Relaxed structures from a DFT study of gaseous ScCl2(OMe); name: dichloro(methoxo)scandium

They can include metastable forms and fragments. An ion may have rearranged or come apart. Learned potentials proposed many of the starting structures.

The neutral form of ScCl2(OMe) (1 C, 2 Cl, 3 H, 1 O and 1 Sc atoms, singlet), relaxed in ωB97X-D3(BJ):
8
pbc="F F F"
Sc -1.49 0.133 0.818
Cl -2.369 -1.771 1.767
Cl -2.556 2.173 0.89
C 1.331 -0.112 -0.722
O 0.106 0.014 -0.049
H 1.342 0.531 -1.607
H 1.484 -1.15 -1.033
H 2.152 0.183 -0.063

The cation of ScCl2(OMe) (1 C, 2 Cl, 3 H, 1 O and 1 Sc atoms, charge +1, doublet), relaxed in ωB97X-D3(BJ):
8
pbc="F F F"
Sc -1.299 0.085 1.467
Cl -2.064 -1.975 1.205
Cl -2.469 1.824 0.763
C 1.177 0.066 -0.743
O 0.522 0.123 0.444
H 0.551 0.338 -1.597
H 1.43 -1.024 -0.855
H 2.152 0.564 -0.683

The anion of ScCl2(OMe) (1 C, 2 Cl, 3 H, 1 O and 1 Sc atoms, charge -1, doublet), relaxed in ωB97X-D3(BJ):
8
pbc="F F F"
Sc -1.472 -0.153 0.92
Cl -2.17 -2.373 1.577
Cl -2.722 1.813 1.57
C 1.298 0.145 -0.83
O 0.131 0.046 -0.106
H 1.202 0.859 -1.664
H 1.593 -0.825 -1.264
H 2.139 0.489 -0.204

The neutral form of ScCl(OMe) (1 C, 1 Cl, 3 H, 1 O and 1 Sc atoms, doublet), relaxed in ωB97X-D3(BJ):
7
pbc="F F F"
Sc -0.98 -0.203 -1.817
Cl 0.076 -1.096 -3.671
C 0.206 0.264 1.141
O -0.455 0.138 -0.087
H 0.285 1.319 1.424
H 1.215 -0.157 1.083
H -0.347 -0.265 1.926

The cation of ScCl(OMe) (1 C, 1 Cl, 3 H, 1 O and 1 Sc atoms, charge +1, singlet), relaxed in ωB97X-D3(BJ):
7
pbc="F F F"
Sc -1.008 0.014 -1.857
Cl 0.284 -1.232 -3.158
C 0.184 0.242 1.071
O -0.5 0.25 -0.189
H 0.312 1.274 1.399
H 1.153 -0.24 0.944
H -0.423 -0.308 1.79

The anion of ScCl(OMe) (1 C, 1 Cl, 3 H, 1 O and 1 Sc atoms, charge -1, singlet), relaxed in ωB97X-D3(BJ):
7
pbc="F F F"
Sc -1.364 -0.705 -1.451
Cl -1.407 0.378 -3.578
C 0.577 0.077 1.03
O -0.304 -0.374 0.067
H 1.235 0.87 0.639
H 1.221 -0.737 1.395
H 0.042 0.49 1.899
